Orthorhombic Zr3Bi2Ga from first principles

Zr3Bi2Ga was modelled from Hf3Bi2Sb (Cmcm; itself a constructed crystal) by replacing Hf by Zr, then replacing Sb by Ga.

Method
We optimised the atoms and lattice with plane-wave r2SCAN, keeping the symmetry. For comparison we relaxed it with the hybrid HSEsol and PBEsol.

Computing times, on virtual CPUs of a shared AMD EPYC server
Method | k-points | One run
r2SCAN | 9×9×2 | 2.1 min on 1 CPU
PBEsol | 9×9×2 | 84 s on 1 CPU
r2SCAN+SOC | 9×9×2 | 1.9 min on 4 CPUs
HSEsol | 9×9×2 | 74 s on 8 CPUs
One run is the wall time to compute the 12-atom cell from scratch, at fixed geometry with those k-points, plus any analysis of its bands, orbitals and charges, which differs between methods.

HSEsol tends to make a metal's bands too wide and its moments too large, so a GGA is often nearer to measurement. HSEsol is HSE06's screened hybrid on PBEsol in place of PBE. The density of states is a broadened average over interpolated bands, and can be 20% or more from the value at the Fermi level itself.

Structure
The crystal is orthorhombic (Cmcm). Its primitive cell in fractional coordinates:
a, b, c = 5.648, 5.648, 14.195 Å; α, β, γ = 90°, 90°, 140.65°
Ga 0.1613 0.8387 0.25
Ga 0.8387 0.1613 0.75
Zr 0.8657 0.1343 0.25
Zr 0.1343 0.8657 0.75
Zr 0.5753 0.4247 0.122
Zr 0.4247 0.5753 0.878
Zr 0.4247 0.5753 0.622
Zr 0.5753 0.4247 0.378
Bi 0.8601 0.1399 0.0456
Bi 0.1399 0.8601 0.9544
Bi 0.1399 0.8601 0.5456
Bi 0.8601 0.1399 0.4544

Stability
At 0 K, PBEsol finds a vibration that is very soft or unstable.

Properties
Property | r2SCAN | HSEsol | PBEsol
Formation energy (eV/atom) | −0.377 | n/a | −0.359
Volume per atom (Å³) | 23.93 | 23.04 | 23.15
Bulk modulus (GPa) | 93 | n/a | 96
Density of states within 0.4 eV of E_F (states/eV per atom) | 0.76 | 0.57 | 0.86
Shear modulus (GPa) | 43 | n/a | 34
Debye temperature from elasticity (K) | 255 | n/a | 228

It has no band gap in r2SCAN, and the states at the Fermi level are mainly Zr d. It has none in HSEsol either.